Relaxed surfaces of Sc2Ti2O7 (C2/m)

Miller indices refer to the conventional cell with roughly a = 6.4 Å, b = 8.9 Å, c = 5.2 Å, beta = 100.3°. A slab's termination, or an adsorbate's site, needn't be the most stable one. Unless it was free, the lattice is the bulk crystal's, which may come from another functional.

A (20-1) slab (56 O, 16 Sc and 16 Ti atoms), relaxed in r2SCAN:
88
Lattice="7.1205 0 0 -3.1362 13.8914 0 0 0 26.5398" pbc="T T F"
O 5.567 1.219 7.327
O 5.675 4.983 8.23
O 0.421 7.302 8.201
O 1.961 0.294 8.294
O 4.093 11.849 8.263
O 1.753 4.319 8.365
O 0.194 11.202 8.379
Ti 0.241 5.53 8.569
Ti -1.351 12.427 8.615
Ti 5.333 1.425 8.932
Sc 3.811 4.714 8.927
Sc 0.195 9.149 8.948
Sc 1.693 2.162 8.952
Sc 2.221 11.786 8.966
O 2.275 9.563 9.201
O 3.806 2.648 9.279
O 3.447 6.68 9.543
Ti 3.683 8.437 9.522
O -1.762 9.033 9.559
O -0.187 2.153 9.668
O 1.876 13.598 9.694
O 0.237 5.587 10.389
O -1.362 12.384 10.421
O 1.961 2.128 11.047
O 3.856 4.588 11.005
O 0.352 9.178 11.058
O 2.251 11.492 11.093
Ti 3.632 2.77 11.377
O 3.52 8.565 11.407
O 5.06 1.649 11.593
Ti 1.995 9.788 11.596
Sc 0.012 2.096 11.752
Sc 3.513 6.373 11.848
Sc 1.911 13.444 11.8
Sc -1.506 9.083 11.89
Ti -0.054 5.755 12.115
O -1.551 6.918 12.166
Ti -1.631 12.669 12.151
O -3.094 13.865 12.158
O -0.333 4.003 12.568
O 1.599 6.446 12.591
O -1.941 10.902 12.614
O 0.018 13.324 12.588
O 3.379 3.083 13.205
O 1.932 9.748 13.335
O 0.131 1.929 13.926
O 3.712 6.385 13.948
O -1.477 8.828 13.972
O 2.157 13.399 13.952
Ti 6.942 0.162 14.388
O -0.259 5.912 14.374
Ti 5.365 7.076 14.424
O -1.852 12.858 14.382
Sc -0.303 3.748 14.65
Sc 1.797 6.458 14.692
Sc 0.264 13.279 14.74
Sc -1.822 10.735 14.788
Ti 3.315 3.043 14.944
O 0.251 11.182 14.947
O 1.791 4.266 15.133
Ti 1.679 10.061 15.162
O 3.06 1.339 15.446
O 4.959 3.653 15.482
O 1.455 8.243 15.534
O 3.35 10.703 15.493
O 6.673 0.447 16.119
O 5.074 7.244 16.151
O 0.299 13.124 16.846
O -1.622 10.678 16.872
O -0.048 3.798 16.981
Ti 1.628 4.394 17.018
O 1.864 6.151 16.997
O 3.036 3.268 17.339
O 1.505 10.183 17.261
Sc 3.09 1.045 17.574
Sc 5.116 3.682 17.591
Sc 1.5 8.117 17.613
Sc 3.618 10.669 17.587
Ti -0.023 11.406 17.607
Ti 6.661 0.404 17.924
Ti 5.069 7.301 17.971
O 5.116 1.629 18.16
O 3.558 8.512 18.175
O 3.349 12.537 18.246
O 1.218 0.982 18.277
O 4.89 5.529 18.339
O -0.364 7.848 18.31
O -0.256 11.612 19.213
